Relaxed structures from a DFT study of interstitial H near the interface of amorphous Al2O3 on amorphous In3GaZn2O8

They can include metastable forms and reference structures, such as a clean host or a free molecule. Learned potentials proposed many of the starting structures, and made any amorphous part.

A periodic cell (Al104Ga20HIn60O316Zn40, charge +1), relaxed in HSE06:
541
Lattice="11 11 0 -11 11 0 0 0 26.1985" pbc="T T T"
Ga 5.119 5.168 0.059
O -3.462 9.466 0.228
O 0.317 10.052 0.191
O 0.35 21.073 0.191
O 7.5 9.388 0.301
In -2.83 3.515 0.417
In -2.832 14.592 0.423
O -5.49 7.217 0.622
In 2.43 3.675 0.678
O 5.573 7.028 0.682
In 2.568 14.751 0.669
Zn -4.006 11.237 0.794
Zn 6.922 11.189 0.819
Zn -7.366 11.333 0.77
Zn 3.58 11.333 0.786
O -1.777 5.137 1.038
Ga -5.276 5.343 1.033
O -5.029 14.243 0.995
In 3.4 7.494 1.14
In -1.63 9.076 1.082
O 5.965 14.138 1.104
O -1.855 16.241 1.083
In 3.438 18.473 1.099
O 1.282 18.71 1.137
In -1.618 20.09 1.103
O 1.26 7.731 1.152
O 3.711 5.246 1.283
In 0.065 6.011 1.427
O 3.86 16.226 1.407
In 0.063 17.007 1.434
Zn -0.028 2.377 1.638
Zn 0.038 13.392 1.601
O -1.889 2.234 1.714
O -7.736 9.68 1.743
O -1.84 13.316 1.688
O 3.249 9.669 1.767
Zn -9.673 9.733 1.95
O 3.282 13.024 1.921
O -7.712 13.05 1.901
Zn 1.3 9.735 1.954
O 0.969 3.947 2.272
H 6.223 6.615 2.261
O 1.018 14.966 2.274
O -1.542 7.473 2.402
O 5.85 11.111 2.446
O -5.141 11.188 2.369
O -2.151 10.521 2.547
O -1.528 18.522 2.455
O 8.863 10.499 2.593
O -10.147 11.796 2.576
O 0.849 11.784 2.577
O -4.487 5.666 2.745
Zn -2.545 5.707 2.735
In -5.596 13.197 2.675
In 5.353 13.119 2.773
Zn -2.539 16.794 2.821
O -4.479 17.062 3.017
O -7.099 7.266 3.146
O 3.903 7.274 3.135
Zn 4.288 5.261 3.326
Zn 4.142 16.175 3.418
Ga -0.697 11.073 3.524
Ga 10.326 11.078 3.539
Ga -8.651 12.539 3.473
Ga 2.333 12.537 3.485
Zn -2.103 13.732 3.536
Zn -2.131 2.718 3.554
O 0.579 6.495 3.613
In -6.759 9.432 3.588
O 0.233 9.435 3.643
In 4.242 9.46 3.61
O 0.574 17.499 3.621
O 0.276 20.451 3.655
O -3.826 12.983 3.92
O -1.556 4.497 4.039
O 7.155 12.964 3.954
Ga -0.793 7.723 4.112
O -4.86 8.95 4.145
In -3.764 10.735 4.133
O -6.136 14.596 4.058
O -1.585 15.523 4.06
In 7.266 10.738 4.191
O 4.744 14.505 4.165
Ga -0.755 18.761 4.155
In 0.669 4.431 4.313
Zn 2.332 7.069 4.325
O 6.094 9.017 4.328
O -7.501 11.332 4.289
O 3.512 11.354 4.31
In 0.653 15.435 4.316
Zn 2.321 18.092 4.315
O -0.967 1.491 4.62
In -4.561 6.924 4.575
O -0.962 12.494 4.602
O 2.724 5.239 4.779
O 2.68 16.259 4.828
O 1.785 2.585 4.881
In 6.51 7.073 4.902
O 1.765 13.582 4.889
O -2.46 7.156 4.991
O -2.391 18.196 5.091
O -8.041 8.69 5.238
O 2.932 8.684 5.241
Zn 1.175 9.481 5.397
Zn 1.23 20.521 5.399
O -2.179 10.192 5.557
O 8.85 10.19 5.611
In -4.684 13.943 5.571
In 6.311 13.908 5.618
O -4.133 5.013 5.671
O -4.115 16.059 5.769
O -0.172 8.101 5.897
O -0.094 19.118 5.923
O -4.659 11.514 5.971
O 6.373 11.539 6.029
Zn -6.667 11.555 6.03
In -2.025 4.974 6.07
Zn 4.347 11.534 6.057
In -2.006 15.972 6.12
In 3.1 14.897 6.241
In 3.076 3.954 6.274
O 0.149 4.877 6.287
O -5.814 6.965 6.258
O 0.144 15.862 6.294
O 5.116 6.942 6.411
Zn 1.17 1.611 6.523
In -1.852 12.062 6.472
In 9.16 12.067 6.506
Zn 1.163 12.59 6.529
O 4.519 13.42 6.61
O -6.485 13.465 6.553
O -2.897 13.954 6.739
O -2.885 2.967 6.758
In -2.127 8.419 6.815
O -9.829 10.681 6.889
O 1.154 10.658 6.878
In -2.028 19.449 6.915
Zn 0.365 6.593 7.084
In -7.089 8.271 7.129
Zn 0.41 17.576 7.088
In 3.841 8.301 7.173
Zn -5.139 5.486 7.301
Zn -5.156 16.439 7.394
O -0.397 2.086 7.476
O -0.409 13.062 7.472
O -1.654 6.418 7.634
O -6.68 10.312 7.588
O 4.322 10.318 7.614
O -1.603 17.411 7.685
O 2.131 2.826 7.763
O 2.129 13.813 7.76
O 1.769 7.78 7.888
O 1.821 18.767 7.875
O 7.194 8.74 7.962
O -3.817 8.753 7.958
In -4.56 10.764 7.979
In 6.457 10.764 8.018
O 4.149 4.705 8.134
O 4.165 15.731 8.069
Ga 0.919 9.489 8.248
Ga 0.958 20.47 8.224
O -2.637 11.559 8.382
O 8.38 11.564 8.425
In -6.986 13.523 8.688
In 4.013 13.543 8.702
O -0.827 9.157 8.811
In -3.222 13.764 8.846
O -0.794 20.118 8.769
O -4.181 4.833 8.909
O -5.05 12.709 8.907
O 5.961 12.724 8.938
In 7.774 13.791 8.857
O -4.174 15.793 8.972
In 0.36 3.003 9.124
In 0.365 13.998 9.109
O -6.599 8.038 9.217
Zn -2.369 5.602 9.251
O 4.351 8.069 9.265
Zn -2.36 16.582 9.276
O -1.573 3.847 9.726
O -1.564 14.823 9.71
Zn 2.263 7.533 9.848
O -9.161 9.635 9.842
O 1.833 9.661 9.847
Zn 2.257 18.521 9.828
In 6.546 8.147 9.864
In -4.439 8.156 9.864
In -7.025 10.098 9.858
In 3.976 10.125 9.884
O -7.722 12.047 9.963
O 3.291 12.078 9.997
In 4.799 16.232 10.033
In 4.794 5.186 10.105
O -4.913 10.185 10.167
O 6.097 10.179 10.172
In -1.736 11.077 10.176
In 9.239 11.119 10.244
O -0.115 1.295 10.326
O -0.12 12.292 10.317
Ga -0.867 19.057 10.335
O 1.781 3.771 10.406
O -2.51 7.204 10.408
Ga -0.863 8.064 10.359
O 1.796 14.771 10.383
O -2.516 18.204 10.406
O 0.506 17.919 10.634
O 0.513 6.927 10.65
Zn -9.466 11.431 10.659
Zn 1.533 11.446 10.673
O -6.406 14.232 10.72
O 4.6 14.286 10.707
Zn -5.049 12.621 10.919
O -3.037 12.668 10.873
Zn 5.942 12.691 10.941
O 7.954 12.711 10.91
O 3.191 17.329 11.044
O 3.188 6.322 11.071
O -5.009 6.521 11.126
O 5.985 6.521 11.137
O -1.176 9.522 11.533
O -1.175 20.52 11.512
Ga -8.044 13.806 11.568
Ga 2.966 13.818 11.559
In 1.396 16.333 11.838
In -1.807 3.005 11.902
In 1.394 5.336 11.866
In -1.8 13.965 11.872
O -7.278 9.532 12.015
O 3.713 9.554 12.028
Zn -3.169 6.431 12.16
Zn -3.16 17.411 12.151
In -6.53 7.481 12.29
In 4.465 7.503 12.291
O -8.909 12.338 12.303
O 2.095 12.354 12.307
O -0.17 14.994 12.415
O -0.179 4.02 12.461
O -3.059 4.573 12.648
O -3.063 15.545 12.607
O -4.784 8.537 12.729
O 6.209 8.564 12.718
O -5.651 12.21 12.692
O 5.337 12.238 12.699
O 2.887 4.131 12.843
Zn -5.488 10.325 12.813
Zn 5.505 10.351 12.812
O 2.891 15.144 12.835
O -0.983 1.417 13.3
Ga -1.097 8.974 13.315
O -0.982 12.414 13.302
Ga -1.093 19.971 13.298
O -2.32 7.59 13.519
O -2.325 18.593 13.499
Ga 0.837 1.451 13.601
Ga 0.835 12.457 13.596
In -8.545 9.445 13.656
In 2.446 9.453 13.665
O 0.609 19.394 13.738
O 0.606 8.394 13.756
O 0.88 5.68 14.03
O 3.392 7.537 14.008
O 0.857 16.687 13.982
O 3.397 18.524 14.006
Al -0.056 15.225 14.137
Al -0.048 4.228 14.189
Ga -5.101 13.031 14.211
Ga 5.898 13.045 14.221
O -5.327 14.875 14.248
Al -3.497 4.22 14.316
O 5.669 14.888 14.27
Al -3.488 15.207 14.285
Zn 3.842 4.462 14.377
Zn 3.835 15.478 14.375
O -3.296 13.41 14.458
O 7.705 13.422 14.466
In -3.89 8.506 14.607
In 7.114 8.523 14.589
O -9.655 10.959 14.559
O 1.345 10.974 14.566
O 0.935 2.884 14.746
O -4.653 10.452 14.692
O 6.35 10.47 14.685
O 0.94 13.902 14.725
O -1.591 9.94 14.834
O 9.413 9.942 14.816
Al 0.73 18.092 14.941
Al 0.733 7.1 14.966
O -1.56 15.489 15.027
O -1.548 4.483 15.104
In -1.861 12.082 15.207
In 9.143 12.087 15.209
O -3.724 5.691 15.393
O -3.727 16.687 15.362
O -7.956 9.371 15.727
O 3.048 9.384 15.733
Al 3.625 7.632 15.849
O 4.039 5.768 15.902
O -0.806 7.263 15.88
Al -7.38 7.623 15.853
O 5.61 7.68 15.937
O -5.747 12.569 15.936
O 5.247 12.575 15.941
O 4.036 16.765 15.914
Al -2.033 16.958 15.944
O -0.813 18.257 15.852
Al -2.038 5.978 15.99
O -5.392 7.672 15.955
O 1.912 6.881 16.229
O 1.901 17.865 16.207
O 3.01 3.524 16.283
Al -1.251 8.971 16.314
Al -9.191 10.525 16.261
Al 1.811 10.537 16.267
Al -4.851 11.06 16.308
Al 6.15 11.071 16.302
O 3.005 14.525 16.283
Al -1.248 19.966 16.293
Al -5.249 5.852 16.41
Al 5.757 5.854 16.387
Al 1.219 2.64 16.508
Al 1.22 13.646 16.478
O -2.935 8.465 16.628
O 8.063 8.491 16.611
O -0.619 2.065 16.687
Al 2.373 5.189 16.692
O -0.611 13.066 16.664
Al 2.371 16.189 16.704
O -3.167 11.399 16.793
O 7.83 11.415 16.79
O 0.275 9.736 16.933
O -8.951 12.139 16.878
O 2.044 12.153 16.889
O 0.272 20.723 16.932
O 0.645 4.319 17.036
Al -6.462 13.866 16.955
Al 4.534 13.873 16.96
O 0.647 15.305 17.049
O -5.271 15.184 17.221
O 5.721 15.185 17.239
Al -1.23 3.597 17.367
O -5.514 9.844 17.402
O 5.488 9.854 17.395
Al -1.214 14.576 17.388
Al -4.478 8.271 17.497
Al 6.523 8.281 17.473
O -2.102 16.161 17.528
O -2.111 5.184 17.576
O -2.953 13.888 17.812
O 8.035 13.907 17.817
O -7.172 7.749 17.862
O 3.839 7.757 17.857
O -4.378 17.418 17.946
O -4.397 6.41 17.977
Al -3.747 4.472 18.121
Al -3.729 15.459 18.08
O -8.428 10.266 18.221
O 2.577 10.274 18.221
Al -6.936 9.403 18.332
Al 4.066 9.411 18.324
Al -3.082 12.236 18.34
Al 7.915 12.253 18.337
O 2.531 5.305 18.445
O -6.805 13.034 18.451
O 4.196 13.043 18.459
O 2.535 16.306 18.456
Al 0.812 9.633 18.665
Al -8.468 12.141 18.703
Al 2.536 12.15 18.711
Al 0.816 20.63 18.669
O 1.418 2.58 18.795
O 1.423 13.577 18.842
Al 2.668 6.974 18.917
Al 2.684 17.968 18.952
Al 1.083 4.378 19.068
O 1.296 8.015 19.148
Al 1.092 15.376 19.082
O -0.804 3.509 19.171
O 6.799 8.56 19.23
O -4.536 11.629 19.156
O 6.462 11.638 19.157
O -0.805 14.499 19.183
O 1.307 19.012 19.159
O -4.206 8.55 19.251
O -0.872 9.107 19.264
O -0.863 20.11 19.282
O -1.673 11.902 19.366
O 9.313 11.91 19.369
O 0.029 16.768 19.439
Al -0.124 1.87 19.531
O 0.031 5.767 19.462
O -10.241 11.217 19.558
O 0.776 11.202 19.579
Al -0.115 12.861 19.561
Al -3.815 6.821 19.703
Al -3.802 17.834 19.662
O -3.52 15.753 19.835
O -3.533 4.76 19.878
Al -1.589 5.056 19.93
Al -0.361 7.455 19.905
Al -1.573 16.054 19.93
Al -0.353 18.453 19.902
O -2.099 6.824 20.028
Al -5.941 12.56 19.957
Al 5.068 12.582 19.966
O -2.096 17.818 20.02
O -6.503 9.382 20.127
O 4.512 9.386 20.129
Al 6.362 10.031 20.246
Al -4.645 10.015 20.276
Al -1.529 10.371 20.259
Al 9.466 10.381 20.26
O -7.681 11.911 20.4
O 3.33 11.915 20.403
O 3.382 6.817 20.519
O 3.404 17.797 20.551
O 5.894 6.415 20.821
O 1.832 4.314 20.9
O -5.097 6.413 20.887
O 1.812 15.332 20.915
O 7.944 10.218 21.045
O -5.119 13.855 20.963
O 5.886 13.852 20.993
O -3.046 10.241 21.053
Al 4.792 7.796 21.237
Al -4.861 15.652 21.223
O 0.441 1.921 21.272
Al -6.205 7.796 21.286
O 0.432 12.893 21.298
Al 6.105 15.657 21.333
Al -10.068 11.205 21.45
O -5.462 11.389 21.36
O 5.546 11.385 21.368
O -8.954 9.837 21.546
Al -7.24 10.504 21.457
Al 3.797 10.535 21.456
Al 0.96 11.172 21.465
O -1.212 4.651 21.62
Al 2.908 5.53 21.615
O 0.125 7.441 21.622
O 2.11 9.802 21.576
O -1.157 15.642 21.608
O 0.125 18.443 21.616
O -0.588 10.392 21.729
O 10.381 10.445 21.745
Al 2.916 16.518 21.653
O -4.864 8.82 21.946
O 6.131 8.778 21.969
Al 1.346 3.121 22.1
Al 1.358 14.102 22.091
O 4.363 4.669 22.219
O 4.325 15.587 22.228
Al -4.508 12.673 22.296
Al 6.473 12.68 22.328
Al 1.678 8.132 22.396
Al 1.665 19.171 22.386
Al 0.053 5.761 22.508
Al 0.09 16.768 22.506
O 3.636 8.106 22.627
O -7.41 8.276 22.581
Al -3.476 9.599 22.635
Al 7.517 9.585 22.627
O -2.861 13.322 22.7
O 8.131 13.29 22.707
O -3.798 15.908 22.689
O 1.834 6.279 22.798
O 1.852 17.322 22.809
O -3.864 4.859 22.852
Al -2.177 15.115 22.949
Al -2.221 4.115 22.977
O 2.742 13.399 23.012
O -8.258 13.482 23.065
O 0.561 4.044 23.331
O -7.062 10.93 23.262
O 3.965 10.868 23.285
O 0.621 15.054 23.337
Al -0.576 9.989 23.422
O -9.999 11.439 23.441
O 1.014 11.39 23.427
Al -0.588 21.024 23.434
O -2.059 8.913 23.453
O -4.034 11.091 23.52
Al 4.11 14.401 23.528
Al -6.855 14.463 23.489
O -2.061 19.927 23.458
O 6.956 11.045 23.553
O -5.473 13.377 23.654
O 5.547 13.383 23.704
O -1.238 16.907 23.729
O -1.245 5.889 23.756
O 0.714 8.788 23.863
Al 2.645 11.834 23.872
Al -8.367 11.885 23.868
O 0.691 19.815 23.856
O -6.063 6.425 24.117
Al -4.406 16.762 24.084
Al -4.504 5.777 24.246
Al -6.92 7.897 24.213
Al 4.081 7.802 24.267
Al 5.376 10.697 24.346
Al -5.631 10.787 24.301
Al -2.403 12.579 24.268
Al 8.547 12.554 24.283
O 4.939 6.257 24.443
Al -1.817 7.391 24.397
Al -1.786 18.408 24.385
O -1.176 11.331 24.537
O -1.712 3.359 24.614
O 9.815 11.346 24.573
O -1.666 14.374 24.594
O -3.515 7.151 24.81
O 5.325 8.989 24.842
O -5.682 9.1 24.799
O -3.505 18.118 24.765
Al 0.008 3.853 24.968
Al 0.069 14.806 24.966
Al 0.523 11.573 25.338
O 3.967 14.343 25.313
O -6.911 14.616 25.305
O -4.362 15.496 25.303
O 2.757 19.052 25.349
Al 0.528 0.615 25.353
O 2.755 7.986 25.374
O 2.337 11.571 25.544
Al -5.254 13.51 25.503
O -4.413 4.695 25.635
Al 0.943 8.391 25.628
O -8.648 11.687 25.555
O -3.519 12.769 25.635
O 7.419 12.755 25.643
Al 5.622 13.48 25.593
Al 0.962 19.412 25.622
O -0.81 7.77 25.783
Al -4.514 8.232 25.808
O 5.157 11.672 25.819
O -5.843 11.769 25.769
O 0.444 13.288 25.846
O -0.81 18.794 25.791
O 0.435 2.34 25.875
Al 6.501 8.124 25.859
O 0.961 4.941 25.971
O 0.967 15.914 25.997
